Relaxed structures: amorphous SiO2/HfO2 with an oxide layer of 75% Pm and 25% Nb

Each slab has the added oxide between SiO2 below and HfO2 above. Learned potentials melted, quenched and relaxed it. DFT then relaxed only its middle, for up to 12 steps.

A slab (Hf24Nb2O110Pm6Si24), relaxed in r2SCAN:
166
Lattice="10.5 0 0 0 10.5 0 0 0 30" pbc="T T F"
O 3.967 4.629 5.367
O 3.258 1.998 5.602
O 1.226 3.705 5.658
O 4.621 7.228 5.699
Si 2.859 3.557 5.961
O 6.643 5.344 6.029
Si 5.016 5.669 6.113
O 9.648 1.973 6.43
O 9.304 4.615 6.41
O 6.356 9.007 6.364
O 3.869 9.921 6.418
O 8.404 7.239 6.467
Si 10.417 3.417 6.64
Si 4.815 8.59 6.633
O 8.76 9.915 6.591
Si 3.644 0.997 6.848
Si 8.084 5.656 6.794
Si 7.81 8.662 6.996
Si 8.967 0.831 7.379
O 5.014 1.647 7.437
O 2.965 3.715 7.573
O 4.716 5.544 7.691
O 7.546 1.38 7.937
O 2.458 1.23 7.991
O 0.539 3.223 8.159
O 4.599 8.04 8.163
O 2.336 6.853 8.347
O 8.011 5.58 8.423
Si 2.073 2.758 8.525
Si 6.07 1.26 8.584
Si 3.93 6.607 8.589
O 7.625 8.585 8.629
O 9.85 0.458 8.673
O 5.637 10.237 8.953
O 10.43 6.488 9.147
O 0.984 8.976 9.238
Si 1.212 7.403 9.373
Si 8.998 5.941 9.726
Si 6.464 9.064 9.708
O 5.994 2.255 9.83
Si 0.183 10.22 9.852
O 2.544 3.102 9.998
O 3.981 6.017 10.092
O 9.223 4.588 10.575
O 5.461 8.09 10.575
O 1.148 0.725 10.668
O 8.479 7.128 10.76
O 1.728 7.185 10.903
O 9.864 9.465 11.018
O 7.36 9.583 10.955
Si 2.973 6.271 11.337
Si 5.973 2.651 11.394
Si 8.591 8.616 11.446
Si 2.993 3.435 11.506
O 4.612 3.528 11.645
O 9.958 2.261 11.799
O 7.393 3.268 11.832
Si 9.019 3.623 11.895
O 2.457 4.896 11.958
Si 0.847 1.435 12.133
Si 5.016 8.106 12.141
O 5.662 1.337 12.249
O 2.147 2.421 12.417
O 3.785 7.107 12.444
O 4.377 9.559 12.531
O 8.545 8.593 13.063
O 9.473 4.302 13.249
O 6.16 7.73 13.192
Si 5.126 0.304 13.312
O 0.918 0.437 13.385
Si 7.205 8.688 13.988
O 6.519 10.223 13.96
Pm 2.454 9.434 14.305
O 4.021 0.754 14.37
O 7.91 5.99 15.109
Pm 10.325 3.648 15.195
O 9.408 1.676 15.291
O 3.948 8.006 15.322
O 0.422 9.006 15.313
O 7.526 8.569 15.517
O 6.623 3.148 15.614
Pm 7.355 0.857 16.015
O 1.458 2.291 16.072
Hf 0.283 0.484 16.154
Nb 7.101 4.848 16.224
Pm 9.437 7.776 16.393
Pm 3.647 1.61 16.519
O 5.214 5.548 16.522
O 2.235 5.99 16.463
O 2.244 10.273 16.61
Nb 3.799 6.876 16.732
O 5.406 0.095 16.84
O 8.895 4.308 16.825
O 9.094 10.045 16.887
O 7.187 5.839 18.276
O 10.38 6.055 18.311
O 3.623 8.344 18.253
O 0.315 0.675 18.352
O 3.925 3.207 18.398
O 7.347 0.714 18.495
Pm 1.866 4.688 18.484
O 0.185 8.636 18.532
O 0.041 3.354 18.628
O 7.104 3.393 18.605
O 3.858 5.88 18.626
O 7.299 8.664 18.589
O 3.693 0.527 18.664
Hf 5.6 10.038 18.727
Hf 1.983 9.908 18.773
Hf 8.942 4.634 18.872
Hf 8.999 9.982 18.937
Hf 5.461 4.651 18.972
Hf 0.148 7.244 20.039
Hf 3.693 2.012 20.117
Hf 0.279 2.051 20.099
Hf 7.253 2.052 20.111
Hf 3.688 7.28 20.116
Hf 7.198 7.289 20.077
O 5.535 0.925 20.249
O 1.87 6.21 20.188
O 1.921 0.839 20.282
O 9.044 0.927 20.341
O 8.879 6.142 20.327
O 5.553 6.114 20.377
O 5.376 8.661 20.43
O 2.026 3.356 20.505
O 2.064 8.7 20.461
O 5.405 3.428 20.579
O 8.897 3.436 20.575
O 8.979 8.67 20.553
O 0.208 2.282 22.205
O 3.713 2.282 22.209
O 7.209 2.284 22.208
O 0.211 7.531 22.205
O 3.712 7.532 22.208
O 7.206 7.533 22.21
O 0.212 4.807 22.4
O 3.713 4.809 22.401
O 7.207 4.81 22.402
O 0.21 10.059 22.4
O 3.713 10.059 22.401
O 7.208 10.06 22.399
Hf 1.963 3.693 22.688
Hf 5.46 3.692 22.692
Hf 8.959 3.693 22.689
Hf 1.961 8.944 22.687
Hf 5.461 8.942 22.691
Hf 8.96 8.944 22.689
Hf 0.211 1.031 23.789
Hf 3.713 1.028 23.792
Hf 7.211 1.029 23.792
Hf 0.212 6.279 23.788
Hf 3.712 6.279 23.791
Hf 7.209 6.278 23.794
O 1.957 2.324 24.162
O 5.464 2.323 24.168
O 8.963 2.323 24.164
O 1.964 5.131 24.215
O 5.459 5.128 24.223
O 8.96 5.129 24.215
O 1.958 7.573 24.158
O 5.46 7.572 24.166
O 8.962 7.57 24.159
O 1.963 10.383 24.213
O 5.462 10.38 24.219
O 8.96 10.381 24.215

A slab (Hf24Nb2O110Pm6Si24), relaxed in r2SCAN:
166
Lattice="10.5 0 0 0 10.5 0 0 0 30" pbc="T T F"
O 2.502 4.258 5.307
O 5.231 5.897 5.529
O 10.445 3.09 5.725
Si 3.899 4.96 5.956
O 7.493 2.953 6.15
O 7.966 6.501 6.185
Si 1.437 3.488 6.32
O 4.702 3.563 6.284
Si 9.06 3.06 6.665
Si 6.396 6.218 6.673
O 0.376 6.528 6.698
O 3.147 6.063 6.929
O 2.119 2.193 6.984
Si 6.14 3.351 7.033
Si 9.309 6.097 7.068
O 9.16 4.525 7.31
O 5.918 7.503 7.528
O 6.425 4.864 7.61
Si 1.668 5.991 7.619
O 9.197 1.808 7.699
O 1.319 4.409 7.679
O 5.834 2.175 8.102
O 3.481 0.656 8.348
O 5.696 10.062 8.267
Si 2.323 1.757 8.536
O 9.209 6.753 8.517
Si 6.169 8.598 8.688
Si 5.029 0.92 8.767
O 7.749 8.847 8.879
O 0.892 1.212 9.058
O 1.892 6.64 9.099
Si 9.854 1.72 9.181
Si 8.808 7.867 9.621
O 9.756 3.168 9.926
O 2.665 2.46 9.971
O 5.583 8.106 10.104
O 9.26 0.656 10.25
O 5.163 0.929 10.336
O 10.064 8.717 10.27
O 3.332 5.026 10.578
Si 2.043 6.045 10.619
O 7.985 7.164 10.831
O 0.672 5.191 10.862
Si 10.163 10.112 11.135
O 5.791 5.803 11.206
Si 2.042 1.737 11.342
Si 10.387 3.86 11.26
Si 6.403 7.301 11.278
O 5.175 3.233 11.418
O 1.202 0.261 11.47
Si 4.629 4.745 11.48
Si 4.966 1.641 11.757
O 2.256 7.037 11.85
O 0.94 2.79 11.915
O 3.376 1.453 12.209
O 9.254 4.242 12.367
O 9.597 9.969 12.643
O 6.016 0.939 12.709
O 6.339 8.072 12.673
O 4.205 4.892 13.088
O 6.748 4.427 13.392
Pm 7.357 9.885 13.469
Si 8.326 4.282 13.685
Pm 2.509 6.712 14.024
Si 5.306 4.222 14.119
Pm 1.052 10.394 14.18
O 0.344 7.277 14.427
O 1.809 1.894 14.51
O 5.089 2.663 14.513
O 8.404 2.844 14.456
O 2.872 8.933 14.712
O 8.64 5.427 14.815
O 2.294 4.634 15.119
O 9.751 0.752 15.403
O 8.412 8.582 15.355
O 6.769 0.627 15.473
Si 1.679 3.17 15.466
O 5.247 5.071 15.471
Si 9.377 2.311 15.647
Si 5.448 1.57 15.693
O 0.075 3.383 15.722
Nb 9.48 7.089 15.654
O 4.233 0.515 15.858
Nb 3.558 9.331 16.463
Pm 7.134 4.583 16.821
O 2.762 7.325 16.84
O 8.549 2.421 17.042
O 5.601 2.494 17.039
O 2.299 2.861 16.964
O 5.241 8.674 16.976
Pm 8.211 10.262 17.004
Pm 3.603 5.054 17.125
O 0.045 7.609 17.108
O 1.938 10.258 17.109
O 8.5 6.289 17.357
O 5.66 5.985 17.803
Hf 1.654 1.428 18.272
O 10.172 0.735 18.414
Hf 1.822 7.723 18.633
O 7.171 0.846 18.804
Hf 5.291 7.597 18.836
O 7.384 8.563 18.808
O 3.568 8.963 18.777
O 3.668 1.117 18.854
O 0.226 3.171 19.027
O 7.201 3.591 18.997
O 4.049 3.79 18.96
Hf 9.215 7.327 18.97
Hf 5.381 2.169 19.118
O 0.122 8.827 19.072
Hf 8.89 2.15 19.173
O 0.61 6.206 19.278
O 3.351 6.409 19.28
O 1.724 0.696 20.239
O 8.802 5.803 20.204
Hf 0.164 4.594 20.396
O 5.675 5.989 20.386
Hf 7.163 9.929 20.418
Hf 3.593 10.177 20.42
O 5.433 0.618 20.562
O 8.879 0.627 20.64
Hf 3.882 4.907 20.555
Hf 0.094 10.037 20.595
Hf 7.167 4.757 20.652
O 5.425 8.636 20.744
O 5.471 3.392 20.929
O 8.948 3.367 20.906
O 2.01 4.12 20.95
O 8.907 8.563 20.892
O 1.982 8.702 20.864
O 0.196 1.584 22.49
O 3.693 1.584 22.491
O 7.195 1.586 22.489
O 0.197 6.834 22.492
O 3.694 6.834 22.493
O 7.198 6.835 22.492
O 0.201 4.111 22.687
O 3.7 4.11 22.686
O 7.2 4.113 22.684
O 0.199 9.36 22.686
O 3.699 9.36 22.687
O 7.199 9.361 22.684
Hf 1.949 2.996 22.976
Hf 5.45 2.997 22.974
Hf 8.95 2.998 22.974
Hf 1.949 8.246 22.978
Hf 5.449 8.248 22.976
Hf 8.949 8.247 22.977
Hf 0.2 0.333 24.074
Hf 3.7 0.333 24.075
Hf 7.2 0.334 24.073
Hf 0.202 5.582 24.077
Hf 3.701 5.581 24.077
Hf 7.201 5.582 24.076
O 1.946 1.626 24.449
O 5.447 1.627 24.445
O 8.947 1.627 24.446
O 5.447 6.877 24.448
O 8.949 6.877 24.45
O 1.952 4.434 24.502
O 5.452 4.435 24.5
O 8.951 4.436 24.5
O 1.946 6.876 24.452
O 1.95 9.684 24.501
O 5.451 9.686 24.499
O 8.949 9.685 24.5

A slab (Hf24Nb2O110Pm6Si24), relaxed in r2SCAN:
166
Lattice="10.5 0 0 0 10.5 0 0 0 29" pbc="T T F"
O 4.016 4.548 5.129
O 1.372 5.433 5.248
O 9.2 5.596 5.201
O 5.059 8.904 5.209
O 6.581 5.103 5.335
O 3.246 7.139 5.308
O 7.426 7.683 5.374
O 7.062 10.428 5.447
O 5.934 2.507 5.492
O 8.515 2.015 5.596
O 2.529 9.743 5.587
Si 2.9 5.617 5.716
O 0.161 3.307 5.769
Si 5.436 4.038 5.8
Si 7.759 6.128 5.783
O 0.315 0.647 5.898
Si 0.003 4.905 5.922
Si 3.629 8.592 5.88
Si 6.535 8.962 5.876
Si 7.073 1.446 6.026
Si 9.963 1.967 6.298
Si 1.467 10.311 6.672
O 2.956 5.472 7.341
O 5.168 4.098 7.415
O 7.894 6.068 7.394
O 0.84 8.974 7.39
O 10.377 5.223 7.521
O 3.792 8.636 7.516
O 6.391 8.9 7.515
O 7.075 1.338 7.645
O 2.117 0.875 7.745
O 9.82 1.981 7.918
O 5.305 6.587 7.875
Si 4.356 5.309 8.14
O 4.625 1.343 8.224
Si 5.158 8.145 8.257
Si 9.157 5.873 8.374
Si 0.121 8.741 8.831
Si 3.118 1.42 8.887
O 9.751 7.372 8.854
Si 6.202 1.222 9.027
O 9.758 10.085 9.178
Si 9.451 1.203 9.288
O 2.775 2.93 9.393
O 8.582 5.028 9.637
O 4.326 4.972 9.691
O 7.9 1.358 9.819
O 5.12 8.452 9.797
O 1.387 8.679 9.914
O 2.671 0.553 10.236
O 10.454 1.914 10.333
O 5.6 0.928 10.496
Si 3.319 3.98 10.515
Si 2.179 9.671 10.904
O 2.252 5.107 11.079
Si 8.382 4.808 11.271
Si 4.846 8.287 11.367
O 4.117 3.257 11.713
O 9.781 4.117 11.736
O 4.164 6.852 11.729
O 3.571 9.268 11.681
Si 10.421 2.618 11.807
O 8.269 6.351 11.814
O 7.171 3.897 11.873
O 6.294 8.54 12.016
Pm 7.127 1.426 12.193
Si 2.705 6.215 12.184
O 1.2 9.875 12.236
O 1.491 7.273 12.44
O 1.373 2.655 12.457
O 9.383 1.634 12.602
O 9.465 8.432 12.58
Si 0.527 8.5 12.909
Pm 3.192 1.375 12.968
Nb 7.663 7.639 13.108
Pm 5.258 4.385 13.432
O 5.338 0.724 13.549
O 3.129 5.496 13.555
O 6.823 6.207 13.9
O 7.864 0.216 14.25
O 6.03 8.443 14.532
O 0.574 8.688 14.548
Pm 10.12 0.805 14.583
O 3.757 2.912 14.593
O 10.416 3.1 14.661
Pm 1.87 4.197 14.913
O 1.966 0.998 14.986
O 6.974 3.426 15.11
O 8.526 7.723 15.052
Hf 6.187 10.368 15.104
O 10.242 5.596 15.374
O 5.213 5.425 15.707
Hf 9.016 3.779 15.777
Nb 10.425 7.366 15.885
Hf 6.642 7.213 16.002
Si 6.372 4.449 16.234
O 7.697 5.42 16.439
O 5.203 1.142 16.475
Hf 3.203 1.461 16.456
O 9.08 1.756 16.481
O 1.616 6.996 16.744
O 2.462 3.451 16.968
O 6.463 9.101 16.979
O 2.864 9.951 17.158
O 9.612 8.002 17.448
O 9.747 3.857 17.602
O 6.038 3.812 17.682
O 5.839 6.803 18.011
Hf 9.639 1.797 18.444
O 2.798 1.61 18.514
Pm 6.153 1.608 18.613
O 0.411 0.223 18.735
O 8.268 0.313 18.738
Hf 2.239 6.897 18.666
O 3.637 5.425 18.858
Hf 5.887 8.672 18.857
Hf 2.515 3.629 18.965
Hf 2.708 10.193 19.029
O 0.947 5.47 19.135
Hf 9.525 9.237 19.076
O 4.808 10.422 19.116
Hf 5.725 5.075 19.199
Hf 9.453 4.781 19.309
O 7.686 5.538 19.442
O 8.162 2.856 19.524
O 3.905 8.088 19.463
O 0.621 2.904 19.59
O 4.494 3.143 19.627
O 0.954 8.268 19.553
O 7.755 8.306 19.627
O 2.548 4.186 21.213
O 6.05 4.187 21.212
O 9.548 4.186 21.212
O 2.546 9.438 21.225
O 6.049 9.437 21.223
O 9.546 9.438 21.227
O 2.548 1.657 21.412
O 6.045 1.659 21.413
O 9.546 1.659 21.414
O 2.548 6.912 21.417
O 6.046 6.911 21.416
O 9.547 6.911 21.418
Hf 0.797 2.772 21.694
Hf 4.297 2.772 21.696
Hf 7.796 2.773 21.695
Hf 0.797 8.026 21.709
Hf 4.298 8.024 21.707
Hf 7.797 8.025 21.708
Hf 2.547 0.189 22.807
Hf 6.046 0.187 22.806
Hf 9.546 0.191 22.808
Hf 2.547 5.434 22.799
Hf 6.046 5.434 22.799
Hf 9.546 5.433 22.799
O 0.797 1.334 23.224
O 4.295 1.332 23.227
O 7.795 1.334 23.225
O 0.797 4.138 23.169
O 4.298 4.138 23.169
O 7.8 4.139 23.169
O 0.797 6.578 23.228
O 4.295 6.578 23.229
O 7.795 6.579 23.228
O 0.798 9.392 23.184
O 4.301 9.39 23.181
O 7.795 9.392 23.183

A slab (Hf24Nb2O110Pm6Si24), relaxed in r2SCAN:
166
Lattice="10.5 0 0 0 10.5 0 0 0 30" pbc="T T F"
O 6.726 3.791 5.404
O 4.233 2.712 5.473
O 1.91 1.123 5.863
O 9.252 4.657 5.9
Si 5.255 3.833 6.089
O 4.84 5.424 6.067
O 0.233 6.815 6.217
O 0.331 9.541 6.239
Si 3.357 1.663 6.39
Si 7.985 3.82 6.432
O 4.16 0.255 6.618
O 8.543 8.26 6.692
O 8.288 2.269 6.75
Si 10.364 5.351 6.855
Si 10.164 8.204 6.852
Si 1.011 0.326 6.965
O 1.026 4.237 6.998
O 6.202 9.382 7.091
O 4.175 7.852 7.224
Si 4.406 6.244 7.433
Si 4.647 9.438 7.471
O 10.489 1.35 7.67
O 2.946 2.609 7.671
O 5.408 3.419 7.685
Si 7.622 9.087 7.745
O 7.623 4.59 7.822
O 3.037 5.492 7.824
Si 8.918 1.454 7.988
Si 2.288 4.052 7.999
O 8.337 10.475 8.082
O 1.908 10.267 8.189
O 9.9 5.67 8.387
O 10.433 8.205 8.466
O 5.475 5.844 8.642
Si 6.268 4.406 8.675
O 4.267 9.809 9.012
O 7.386 8.302 9.13
O 8.599 2.178 9.386
Si 10.288 6.881 9.393
O 1.736 3.744 9.5
Si 2.808 10.338 9.528
O 6.575 3.71 10.104
O 2.692 1.289 10.22
O 1.132 6.774 10.329
O 2.188 9.231 10.505
Si 7.61 2.55 10.603
O 9.075 6.912 10.552
Si 7.637 7.774 10.615
Si 2.031 2.688 10.706
O 6.935 1.116 11.019
O 6.428 6.921 11.23
Si 2.195 7.768 11.187
O 3.698 7.156 11.25
O 0.682 2.408 11.581
O 3.062 3.475 11.648
O 7.99 9.005 11.552
O 9.402 0.545 11.741
O 8.575 3.086 11.836
O 5.31 9.31 11.838
Si 5.111 7.697 11.937
Si 7.811 0.072 11.954
Si 9.779 2.069 12.347
O 1.506 8.089 12.596
Si 2.883 4.348 13.005
Pm 10.265 6.584 12.966
O 4.328 5.044 13.145
O 1.621 5.351 13.125
O 7.353 0.248 13.475
O 5.089 7.413 13.606
Pm 0.83 10.218 13.574
O 2.978 0.64 13.758
O 9.949 1.735 13.935
Pm 5.157 10.009 14.055
O 10.033 8.509 14.249
O 2.596 3.368 14.278
Si 4.931 5.918 14.392
O 6.391 5.259 14.648
O 9.617 5.469 14.721
O 5.396 1.719 14.784
Nb 3.601 1.816 15.188
Pm 7.981 1.331 15.507
O 3.769 5.958 15.526
O 1.306 9.85 15.673
Pm 1.463 4.936 15.793
Hf 7.95 5.481 15.87
O 6.582 9.811 15.9
Nb 0.033 8.561 16.131
O 3.767 0.166 16.229
O 8.434 3.517 16.329
O 6.307 7.079 16.444
O 1.321 7.199 16.413
O 8.991 7.186 16.512
O 9.28 10.22 16.52
O 3.043 2.813 16.683
Si 6.555 8.591 16.919
Pm 3.668 6.891 17.796
O 2.32 4.932 17.949
O 7.76 1.54 18.042
O 7.67 5.324 18.032
O 5.265 8.867 17.98
O 7.696 8.721 18.131
Hf 3.937 0.058 18.221
O 5.102 1.797 18.213
O 10.181 5.141 18.166
O 10.239 1.807 18.253
Hf 8.867 3.426 18.311
O 4.928 4.989 18.271
O 10.297 8.62 18.27
Hf 9.096 0.012 18.511
Hf 3.685 3.384 18.58
Hf 8.989 6.878 18.557
O 2.626 9.088 18.593
O 2.616 1.353 18.909
Hf 6.422 1.677 19.72
Hf 1.119 5.172 19.662
Hf 6.286 5.233 19.711
O 2.257 6.824 19.731
Hf 0.982 1.878 19.824
O 7.486 3.456 19.782
Hf 1.168 8.515 19.777
Hf 6.357 8.674 19.838
O 2.256 3.531 20.048
O 7.56 6.959 19.987
O 7.631 10.414 20.001
O 5.061 7.008 20.146
O 5.021 10.404 20.141
O 0.061 10.451 20.139
O 10.193 3.501 20.203
O 10.272 6.901 20.206
O 5.017 3.393 20.263
O 0.941 1.7 21.877
O 6.191 1.703 21.876
O 0.939 5.191 21.878
O 6.19 5.193 21.878
O 0.937 8.691 21.874
O 6.187 8.696 21.873
O 3.663 1.693 22.077
O 8.912 1.694 22.071
O 3.661 5.191 22.077
O 8.911 5.194 22.074
O 3.659 8.689 22.071
O 8.91 8.695 22.065
Hf 4.778 3.443 22.364
Hf 10.027 3.444 22.361
Hf 4.773 6.941 22.36
Hf 10.024 6.943 22.357
Hf 4.772 10.441 22.358
Hf 10.024 10.444 22.356
Hf 2.189 1.69 23.464
Hf 7.439 1.692 23.46
Hf 2.187 5.188 23.465
Hf 7.439 5.193 23.463
Hf 2.186 8.687 23.461
Hf 7.438 8.693 23.456
O 0.894 3.443 23.838
O 6.145 3.446 23.84
O 0.89 6.94 23.833
O 6.143 6.948 23.831
O 0.89 10.445 23.83
O 6.142 10.447 23.83
O 3.337 3.439 23.89
O 8.586 3.442 23.884
O 3.332 6.94 23.888
O 8.583 6.947 23.882
O 3.331 10.435 23.884
O 8.583 10.441 23.881

A slab (Hf24Nb2O110Pm6Si24), relaxed in r2SCAN:
166
Lattice="10.5 0 0 0 10.5 0 0 0 30" pbc="T T F"
O 2.177 1.953 5.198
O 4.917 3.121 5.46
O 10.025 1.533 5.616
O 7.594 2.522 5.713
O 1.139 9.95 5.718
O 7.888 10.375 5.845
Si 1.027 1.058 5.976
Si 3.613 2.255 5.971
O 4.228 0.771 6.145
O 7.317 7.693 6.242
Si 8.544 1.323 6.261
Si 6.32 3.353 6.297
O 6.665 4.953 6.305
O 0.892 7.412 6.457
O 9.104 5.886 6.578
O 3.289 8.769 6.596
O 0.946 4.78 6.799
Si 1.653 8.799 6.765
Si 7.343 9.203 6.845
Si 7.544 6.204 6.885
Si 0.102 6.146 7.107
Si 4.272 9.977 7.115
O 5.803 9.532 7.237
O 3.107 3.1 7.271
O 1.308 1.248 7.582
O 6.145 2.661 7.776
Si 2.081 4.221 7.806
O 8.712 1.345 7.905
O 8.376 9.32 8.125
O 3.034 5.487 8.162
O 1.35 9.315 8.307
O 3.615 0.023 8.5
O 7.179 6.339 8.464
Si 2.012 0.276 8.693
O 10.498 6.438 8.686
Si 8.544 0.18 9.029
Si 5.745 2.902 9.328
O 1.52 3.766 9.253
O 5.02 4.327 9.309
Si 4.01 5.556 9.425
O 4.858 6.91 9.513
Si 6.436 6.74 9.823
O 7.248 0.138 10.038
O 8.966 4.888 9.977
O 9.694 0.505 10.119
O 1.812 0.889 10.142
O 4.805 1.827 10.101
O 7.146 3.055 10.103
Si 10.107 6.002 10.201
O 6.873 8.137 10.434
Si 1.896 4.371 10.727
O 3.148 5.385 10.764
Si 7.78 4.289 10.9
O 6.76 5.621 10.965
O 9.815 7.32 11.085
Si 6.723 9.558 11.134
O 0.641 5.226 11.192
O 5.218 10.059 11.5
Si 4.807 1.177 11.617
Si 1.985 1.57 11.588
O 2.282 3.138 11.647
Si 9.797 0.524 11.748
O 1.881 8.167 11.949
O 3.292 0.882 12.243
Si 0.319 8.096 12.191
O 10.177 9.573 12.184
O 0.508 1.5 12.273
O 8.149 4.019 12.406
O 5.711 2.084 12.528
O 8.524 1.097 12.604
O 7.432 9.33 12.587
O 5.242 6.785 13.329
Pm 3.685 8.456 13.306
Pm 7.524 6.084 13.417
O 10.415 7.55 13.645
Si 7.759 0.035 13.693
O 4.053 3.692 13.909
Pm 9.713 3.023 14.182
O 6.365 0.471 14.385
O 9.492 5.193 14.364
Nb 4.327 5.393 14.442
Hf 5.948 2.673 14.505
O 2.875 6.676 14.464
O 6.266 4.749 14.713
O 8.864 10.311 14.791
O 7.846 2.65 15.429
O 8.031 6.943 15.441
Nb 9.936 6.869 15.354
O 0.838 2.582 15.538
O 3.93 9.164 15.477
O 4.979 1.967 16.032
O 4.25 5.341 16.335
Hf 5.356 10.342 16.333
O 0.657 5.947 16.383
O 10.106 8.479 16.392
O 6.806 8.978 16.483
Hf 8.647 9.778 16.749
Pm 2.935 7.306 16.762
Pm 6.697 6.195 17.236
O 7.071 0.821 17.391
Hf 0.941 2.391 17.447
O 9.886 0.9 17.538
O 2.802 1.543 17.629
Hf 7.993 2.651 17.573
Pm 4.171 3.354 17.845
O 9.699 3.708 17.765
O 6.543 3.944 17.763
O 1.804 4.137 18.141
O 4.822 7.196 18.058
O 8.731 6.658 18.227
O 4.824 10.196 18.27
Hf 0.209 5.434 18.362
O 1.461 7.068 18.454
O 8.465 9.581 18.849
O 1.446 9.758 18.973
Hf 3.104 0.417 19.342
Hf 6.584 0.269 19.393
Hf 10.193 0.116 19.521
O 8.184 1.798 19.525
O 1.192 1.704 19.632
O 4.889 1.854 19.581
Hf 4.917 7.538 20.023
Hf 8.417 7.649 19.977
O 6.533 8.855 20.124
O 10.181 6.021 20.24
O 6.664 6.255 20.172
Hf 1.626 7.943 20.184
O 3.432 8.964 20.206
O 3.182 6.307 20.334
O 10.172 8.708 20.435
O 3.148 3.528 21.092
O 6.636 3.525 21.179
O 10.129 3.479 21.171
O 3.102 0.985 21.349
O 6.607 0.936 21.362
O 9.999 0.918 21.378
Hf 8.374 2.531 21.575
Hf 1.399 2.553 21.567
Hf 4.9 2.553 21.596
O 1.378 6.959 21.989
O 4.88 6.958 21.984
O 8.392 6.955 21.988
Hf 3.15 5.425 22.186
Hf 6.655 5.422 22.186
Hf 10.15 5.421 22.188
O 1.399 4.436 22.685
O 4.9 4.438 22.683
O 8.399 4.432 22.693
O 1.383 9.529 22.666
O 4.888 9.531 22.654
O 8.383 9.525 22.669
Hf 3.13 0.13 23.203
Hf 6.631 0.13 23.215
Hf 10.129 0.128 23.213
O 1.389 1.466 23.368
O 4.887 1.466 23.37
O 8.39 1.462 23.386
Hf 1.386 7.861 23.795
Hf 4.886 7.866 23.79
Hf 8.389 7.858 23.796
O 3.139 6.611 23.927
O 6.64 6.613 23.924
O 10.14 6.607 23.933
O 10.135 9.048 24.515
O 3.142 9.052 24.506
O 6.629 9.051 24.515
